Relaxed crystal structures

BaCaGa4O8 (Imm2), relaxed in r2SCAN+rVV10:
{"group": "Imm2", "cell": {"a": 8.191, "b": 9.154, "c": 5.136}, "sites": [["Ba", "2a", 0, 0, 0], ["Ca", "2b", 0, 0.5, 0.4183], ["Ga", "8e", 0.209, 0.3326, 0.9465], ["O", "4c", 0.1906, 0, 0.5604], ["O", "4d", 0, 0.3256, 0.0771], ["O", "8e", 0.204, 0.3353, 0.5877]]}
